Relaxed surfaces of KI (Pm-3m)

Miller indices refer to the conventional cell with roughly a = 4.2 Å. A slab's termination, or an adsorbate's site, needn't be the most stable one. Unless it was free, the lattice is the bulk crystal's, which may come from another functional.

A (321) slab (14 I and 14 K atoms), relaxed in r2SCAN+rVV10:
28
Lattice="7.3411 0 0 2.447 9.156 0 0 0 30.2858" pbc="T T F"
I 4.12 0.023 7.711
K 2.867 9.1 7.865
I 3.744 5.886 8.835
K 7.39 5.99 9.007
I 1.051 2.654 9.911
K 4.724 2.618 9.996
K 4.959 8.473 11.197
I 8.649 8.47 11.265
K 2.453 5.239 12.293
I 6.092 5.24 12.309
I 3.648 1.959 13.395
K 7.331 1.968 13.411
K 7.362 7.839 14.598
I 3.697 7.856 14.629
K 4.874 4.587 15.688
I 8.538 4.57 15.657
K 2.457 1.302 16.875
I 6.14 1.311 16.891
K 2.441 7.187 17.993
I 6.144 7.186 17.977
I 3.586 3.956 19.021
K 7.277 3.953 19.089
K 5.064 0.652 20.29
I 1.396 0.616 20.375
K 4.845 6.436 21.279
I 8.491 6.54 21.451
K 2.027 3.326 22.42
I 5.668 3.247 22.575

A (321) slab (28 I and 28 K atoms), relaxed in r2SCAN+rVV10 with the first 28 atoms held:
56
Lattice="7.3411 0 0 -2.447 18.3119 0 0 0 31.4186" pbc="T T F"
K 2.447 5.232 12.311
I 6.118 5.232 12.311
I 1.224 14.388 12.311
K 4.894 14.388 12.311
K 0 1.962 13.444
I 3.671 1.962 13.444
I -1.224 11.118 13.444
K 2.447 11.118 13.444
K 0 7.848 14.577
I 3.671 7.848 14.577
I -1.224 17.004 14.577
K 2.447 17.004 14.577
I 1.224 4.578 15.709
K 4.894 4.578 15.709
K 0 13.734 15.709
I 3.671 13.734 15.709
K 2.447 1.308 16.842
I 6.118 1.308 16.842
I 1.224 10.464 16.842
K 4.894 10.464 16.842
K 2.447 7.194 17.975
I 6.118 7.194 17.975
I 1.224 16.35 17.975
K 4.894 16.35 17.975
K 0 3.924 19.108
I 3.671 3.924 19.108
I -1.224 13.08 19.108
K 2.447 13.08 19.108
I 4.201 0.029 7.675
K -1.956 18.265 7.834
I 3.97 5.91 8.833
I -1.062 15.06 8.823
K 0.273 5.871 9.003
K 2.594 15.131 8.994
I 1.149 2.625 9.936
K 4.793 2.628 10.003
I 3.66 11.796 9.998
K -0.028 11.856 10.135
I 1.023 8.539 11.067
K 4.672 8.5 11.135
K 0.097 17.637 11.186
I 3.768 17.635 11.245
I 1.126 0.677 20.173
K 4.797 0.675 20.232
K 0.222 9.812 20.283
I 3.871 9.773 20.352
K 4.922 6.456 21.284
I 1.234 6.515 21.421
K 0.101 15.684 21.415
I 3.745 15.687 21.483
K 2.3 3.181 22.425
K 4.621 12.441 22.416
I 5.956 3.251 22.596
I 0.924 12.402 22.586
K 6.85 0.047 23.584
I 0.693 18.283 23.743

A (211) slab (9 I and 9 K atoms), relaxed in r2SCAN+rVV10:
18
Lattice="5.994 0 0 0 7.3411 0 0 0 29.4025" pbc="T T F"
I 0 4.004 7.734
K 0 0.284 7.887
I 2.997 1.104 9.392
K 2.997 4.757 9.485
K 0 2.497 11.243
I 0 6.164 11.303
I 2.997 3.641 12.937
K 2.997 7.331 12.956
I 0 1.224 14.701
K 0 4.894 14.701
K 2.997 2.457 16.447
I 2.997 6.147 16.465
I 0 3.625 18.099
K 0 7.291 18.159
K 2.997 5.031 19.917
I 2.997 1.343 20.01
K 0 2.163 21.516
I 0 5.784 21.668

A (221) slab (22 I and 22 K atoms), relaxed in r2SCAN+rVV10:
44
Lattice="9.4773 0 0 -3.7909 11.3728 0 0 0 31.1007" pbc="T T F"
I 0.89 0.283 7.83
K 1.816 3.506 8.535
K -0.214 9.643 8.547
I 2.385 7.056 8.936
I 4.781 1.608 9.142
K 3.867 10.773 9.717
K 5.567 4.991 9.989
I 6.638 8.277 10.515
I -0.966 3.096 10.591
K 1.886 0.632 11.274
K 0.017 6.344 11.491
I 0.953 9.792 11.96
I 2.855 4.101 12.069
K 5.702 1.872 12.667
K 3.777 7.598 12.681
I 4.763 11.054 13.283
I 6.601 5.372 13.543
K -0.01 3.148 14.114
K -1.92 8.843 14.122
I 2.847 0.876 14.84
I 0.945 6.702 14.888
K 3.791 4.423 15.55
K 1.895 10.109 15.55
I 6.637 2.143 16.213
I 4.734 7.969 16.26
K 0.024 0.002 16.979
K -1.885 5.697 16.986
I 0.981 3.474 17.558
I -0.972 9.164 17.818
K 3.805 1.247 18.42
K 1.88 6.973 18.433
I 4.727 4.744 19.032
I 2.838 10.426 19.14
K 7.565 2.502 19.61
K 5.696 8.213 19.827
I -0.929 5.749 20.51
I 0.943 0.569 20.586
K 2.015 3.854 21.112
K -0.076 9.445 21.383
I 2.801 7.238 21.959
I 5.197 1.789 22.164
K 5.766 5.339 22.566
K 4.004 10.575 22.554
I -2.786 8.563 23.271

A (111) slab (12 I and 12 K atoms), relaxed in r2SCAN+rVV10:
24
Lattice="5.994 0 0 0 10.3819 0 0 0 30.2422" pbc="T T F"
K 0 0.077 7.983
I 2.997 8.94 8.624
I 0 3.319 8.925
K 0 6.72 10.124
K 2.997 1.932 10.29
I 2.997 5.306 11.444
I 0 10.263 11.469
K 0 3.47 12.668
K 2.997 8.655 12.651
I 2.997 1.779 13.86
I 0 6.873 13.937
K 2.997 5.223 15.112
K 0 10.35 15.13
I 2.997 8.7 16.305
I 0 3.412 16.382
K 2.997 1.721 17.574
K 0 6.918 17.591
I 2.997 5.31 18.773
I 0 10.267 18.798
K 0 3.259 19.952
K 2.997 8.853 20.118
I 2.997 1.872 21.318
I 0 6.633 21.618
K 2.997 5.114 22.26

A (110) slab (5 I and 5 K atoms), relaxed in r2SCAN+rVV10:
10
Lattice="4.2384 0 0 0 5.994 0 0 0 27.548" pbc="T T F"
I 2.119 2.997 7.726
K 0 0 7.885
K 0 2.997 10.728
I 2.119 0 10.781
K 0 0 13.774
I 2.119 2.997 13.774
I 2.119 0 16.767
K 0 2.997 16.82
K 0 0 19.663
I 2.119 2.997 19.822

A (210) slab (16 I and 16 K atoms), relaxed in r2SCAN+rVV10 with the first 14 atoms held:
32
Lattice="8.4768 0 0 0 9.4773 0 0 0 30.7237" pbc="T T F"
K 0 3.791 12.519
K 4.238 3.791 12.519
I 2.119 6.634 13.466
I 6.358 6.634 13.466
K 0 0 14.414
K 4.238 0 14.414
I 2.119 2.843 15.362
I 6.358 2.843 15.362
K 0 5.686 16.31
K 4.238 5.686 16.31
I 2.119 8.53 17.257
I 6.358 8.53 17.257
K 0 1.895 18.205
K 4.238 1.895 18.205
I 2.119 8.99 7.888
K 0.11 2.1 8.904
K 4.128 2.1 8.904
I 2.119 4.717 9.704
I 6.358 4.729 9.673
K 0.119 7.466 10.496
K 4.12 7.466 10.496
I 6.358 0.718 11.212
I 2.119 0.988 11.745
I 6.358 4.698 18.979
I 2.119 4.968 19.512
K 4.357 7.698 20.228
K 8.358 7.698 20.228
I 6.358 0.97 21.02
I 2.119 0.957 21.051
K 4.348 3.586 21.82
K 8.367 3.586 21.82
I 6.358 6.174 22.836

A (100) slab (8 I and 8 K atoms), relaxed in r2SCAN+rVV10:
16
Lattice="5.994 0 0 0 5.994 0 0 0 32.5135" pbc="T T F"
K 0 0 8.365
I 2.997 0 9.887
I 0 2.997 9.887
K 2.997 2.997 11.836
K 0 0 12.183
I 2.997 0 14.136
I 0 2.997 14.136
K 2.997 2.997 16.191
K 0 0 16.323
I 2.997 0 18.377
I 0 2.997 18.377
K 2.997 2.997 20.33
K 0 0 20.678
I 2.997 0 22.626
I 0 2.997 22.626
K 2.997 2.997 24.148

A (221) slab (22 I and 22 K atoms), relaxed in r2SCAN+rVV10:
44
Lattice="9.4773 0 0 -3.7909 11.3728 0 0 0 31.1007" pbc="T T F"
K -3.737 11.366 7.99
I 0.812 3.268 8.366
I -1.112 9.258 8.423
K 1.539 6.763 9.092
K 3.705 1.28 9.292
I 2.893 10.434 9.594
I 4.662 4.723 9.811
K 7.599 2.706 10.643
K 5.771 8.062 10.626
I 0.92 0.315 11.41
I -0.927 6.005 11.419
K 1.898 3.798 11.996
K -0.012 9.467 11.977
I 2.85 7.32 12.647
I 4.776 1.541 12.679
K 5.665 5.053 13.423
K 3.798 10.737 13.398
I 8.525 2.844 14.162
I 6.628 8.526 14.156
K 1.896 0.617 14.877
K -0.007 6.331 14.857
I 2.843 4.107 15.55
I 0.948 9.793 15.55
K 5.693 1.883 16.243
K 3.791 7.597 16.224
I 6.639 5.37 16.939
I 4.745 11.061 16.945
K 0.021 3.161 17.678
K -1.902 8.85 17.703
I 0.91 6.673 18.422
I 2.836 0.893 18.454
K 3.788 4.416 19.104
K 1.907 10.119 19.124
I 6.613 2.208 19.682
I 4.766 7.898 19.691
K 9.393 0.151 20.475
K 7.565 5.508 20.458
I 1.025 3.491 21.29
I -0.997 9.152 21.507
K 1.982 6.933 21.809
K 4.148 1.451 22.009
I 4.875 4.945 22.734
I 3.008 10.329 22.678
K 5.632 8.22 23.111

A (111) slab (12 I and 12 K atoms), relaxed in r2SCAN+rVV10 with the first 10 atoms held:
24
Lattice="5.994 0 0 0 10.3819 0 0 0 30.2422" pbc="T T F"
I 0 3.461 12.674
I 2.997 8.652 12.674
K 2.997 1.73 13.898
K 0 6.921 13.898
I 0 0 15.121
I 2.997 5.191 15.121
K 0 3.461 16.345
K 2.997 8.652 16.345
I 2.997 1.73 17.568
I 0 6.921 17.568
I 0 0.003 7.837
K 2.997 8.99 8.804
K 0 3.213 9.025
I 0 6.666 10.002
I 2.997 1.937 10.264
K 0 10.354 11.389
K 2.997 5.233 11.566
K 0 10.34 18.676
K 2.997 5.219 18.854
I 0 3.254 19.978
I 2.997 8.906 20.24
K 2.997 1.978 21.217
K 0 6.583 21.438
I 2.997 5.188 22.405

A (210) slab (16 I and 16 K atoms), relaxed in r2SCAN+rVV10 with the first 14 atoms held:
32
Lattice="8.4768 0 0 0 9.4773 0 0 0 30.7237" pbc="T T F"
I 2.119 4.739 12.519
I 6.358 4.739 12.519
K 0 7.582 13.466
K 4.238 7.582 13.466
I 2.119 0.948 14.414
I 6.358 0.948 14.414
K 0 3.791 15.362
K 4.238 3.791 15.362
I 2.119 6.634 16.31
I 6.358 6.634 16.31
K 0 0 17.257
K 4.238 0 17.257
I 2.119 2.843 18.205
I 6.358 2.843 18.205
K 0 0.615 8.066
I 2.118 3.156 8.675
I 6.359 3.156 8.675
K 4.238 5.683 9.785
K 0 5.617 9.851
I 2.078 8.479 10.433
I 6.399 8.479 10.433
K 4.238 1.822 11.211
K 0 1.956 11.613
K 4.238 5.626 19.111
K 0 5.76 19.513
I 2.16 8.58 20.291
I 6.317 8.58 20.291
K 0 1.899 20.939
K 4.238 1.965 20.873
I 2.121 4.426 22.048
I 6.356 4.426 22.048
K 4.238 6.966 22.658

A (100) slab (8 I and 8 K atoms), relaxed in r2SCAN+rVV10 with the first 10 atoms held:
16
Lattice="5.994 0 0 0 5.994 0 0 0 32.5135" pbc="T T F"
I 2.997 0 12.018
I 0 2.997 12.018
K 0 0 14.138
K 2.997 2.997 14.138
I 2.997 0 16.257
I 0 2.997 16.257
K 0 0 18.376
K 2.997 2.997 18.376
I 2.997 0 20.495
I 0 2.997 20.495
I 2.997 0 8.033
K 0 0 9.868
K 2.997 2.997 9.868
K 0 0 22.645
K 2.997 2.997 22.645
I 0 2.997 24.481

A (110) slab (7 I and 7 K atoms), relaxed in r2SCAN+rVV10 with the first 6 atoms held:
14
Lattice="4.2384 0 0 0 5.994 0 0 0 33.5419" pbc="T T F"
K 0 0 13.774
I 2.119 2.997 13.774
I 2.119 0 16.771
K 0 2.997 16.771
K 0 0 19.768
I 2.119 2.997 19.768
I 2.119 2.997 7.726
K 0 0 7.885
K 0 2.997 10.728
I 2.119 0 10.781
I 2.119 0 22.761
K 0 2.997 22.814
K 0 0 25.657
I 2.119 2.997 25.816

A (321) slab (19 I and 19 K atoms), relaxed in r2SCAN+rVV10 with the first 10 atoms held:
38
Lattice="7.3411 0 0 2.447 9.156 0 0 0 35.9496" pbc="T T F"
I 1.224 4.578 15.709
K 4.894 4.578 15.709
K 2.447 1.308 16.842
I 6.118 1.308 16.842
K 2.447 7.194 17.975
I 6.118 7.194 17.975
I 3.671 3.924 19.108
K 7.341 3.924 19.108
I 1.224 0.654 20.24
K 4.894 0.654 20.24
I 4.116 0.017 7.717
K 2.864 9.101 7.865
I 3.747 5.887 8.859
K 7.391 5.99 9.015
I 1.044 2.655 9.907
K 4.721 2.614 9.993
K 4.957 8.472 11.199
I 8.642 8.473 11.269
K 2.458 5.24 12.304
I 6.111 5.233 12.333
I 3.627 1.971 13.379
K 7.322 1.968 13.411
I 3.7 7.849 14.612
K 7.359 7.844 14.603
K 4.876 6.544 21.347
I 8.535 6.539 21.338
K 2.466 3.264 22.538
I 6.161 3.261 22.571
I 3.677 -0.001 23.616
K 9.777 9.147 23.646
I 3.593 5.915 24.68
K 7.278 5.916 24.751
I 1.403 2.577 26.043
K 5.067 2.618 25.956
K 4.844 8.398 26.935
I 8.489 8.5 27.09
K 2.03 5.287 28.085
I 5.672 5.215 28.232

A (211) slab (12 I and 12 K atoms), relaxed in r2SCAN+rVV10 with the first 8 atoms held:
24
Lattice="5.994 0 0 0 7.3411 0 0 0 34.5934" pbc="T T F"
I 0 1.224 14.701
K 0 4.894 14.701
K 2.997 2.447 16.432
I 2.997 6.118 16.432
K 0 0 18.162
I 0 3.671 18.162
I 2.997 1.224 19.892
K 2.997 4.894 19.892
I 0 3.99 7.725
K 0 0.272 7.869
I 2.997 1.08 9.364
K 2.997 4.744 9.463
K 0 2.488 11.222
I 0 6.161 11.301
I 2.997 3.614 12.905
K 2.997 7.313 12.94
K 0 2.475 21.654
I 0 6.174 21.688
I 2.997 3.627 23.293
K 2.997 7.3 23.371
K 0 5.044 25.131
I 0 1.367 25.23
K 2.997 2.175 26.725
I 2.997 5.798 26.868

A (321) slab (38 I and 38 K atoms), relaxed in r2SCAN+rVV10 with the first 24 atoms held:
76
Lattice="7.3411 0 0 -2.447 18.3119 0 0 0 37.0824" pbc="T T F"
I 1.224 4.578 15.709
K 4.894 4.578 15.709
K 0 13.734 15.709
I 3.671 13.734 15.709
K 2.447 1.308 16.842
I 6.118 1.308 16.842
I 1.224 10.464 16.842
K 4.894 10.464 16.842
K 2.447 7.194 17.975
I 6.118 7.194 17.975
I 1.224 16.35 17.975
K 4.894 16.35 17.975
K 0 3.924 19.108
I 3.671 3.924 19.108
I -1.224 13.08 19.108
K 2.447 13.08 19.108
I 1.224 0.654 20.24
K 4.894 0.654 20.24
K 0 9.81 20.24
I 3.671 9.81 20.24
I 1.224 6.54 21.373
K 4.894 6.54 21.373
K 0 15.696 21.373
I 3.671 15.696 21.373
I 1.779 18.305 7.669
K -1.933 18.234 7.808
I -1.047 15.045 8.829
I 3.963 5.886 8.883
K 0.255 5.849 9.02
K 2.608 15.119 9.007
I 1.14 2.601 9.885
K 4.804 2.594 9.983
I 3.648 11.803 9.994
K -0.042 11.867 10.14
I 0.958 8.56 11.013
K 4.637 8.522 11.105
K 0.105 17.618 11.19
I 3.791 17.616 11.261
K 2.492 5.202 12.285
I 1.238 14.399 12.339
K 4.92 14.385 12.323
I 6.169 5.178 12.362
K 0.002 1.951 13.425
I 3.641 1.951 13.378
K 2.425 11.141 13.418
I -1.252 11.135 13.461
K -0.047 7.849 14.512
I 3.602 7.858 14.483
I -1.182 16.998 14.62
K 2.478 17.002 14.607
K 2.416 3.271 22.475
I 6.076 3.276 22.462
I 1.292 12.416 22.599
K 4.941 12.425 22.57
I -1.195 9.139 23.622
K -0.002 0.011 23.658
I 3.7 0.011 23.704
K 2.469 9.133 23.664
I 3.656 5.875 24.744
I -1.275 15.096 24.72
K -0.026 5.889 24.759
K 2.402 15.072 24.797
I 1.103 2.658 25.821
K 4.789 2.656 25.893
K 0.257 11.752 25.978
I 3.936 11.714 26.069
K 4.936 8.407 26.942
I 1.246 8.471 27.089
K 0.09 17.68 27.1
I 3.754 17.673 27.197
K 2.286 5.154 28.076
K 4.639 14.425 28.062
I 0.931 14.388 28.199
I 5.941 5.229 28.253
K 6.827 2.04 29.275
I 3.116 1.969 29.414
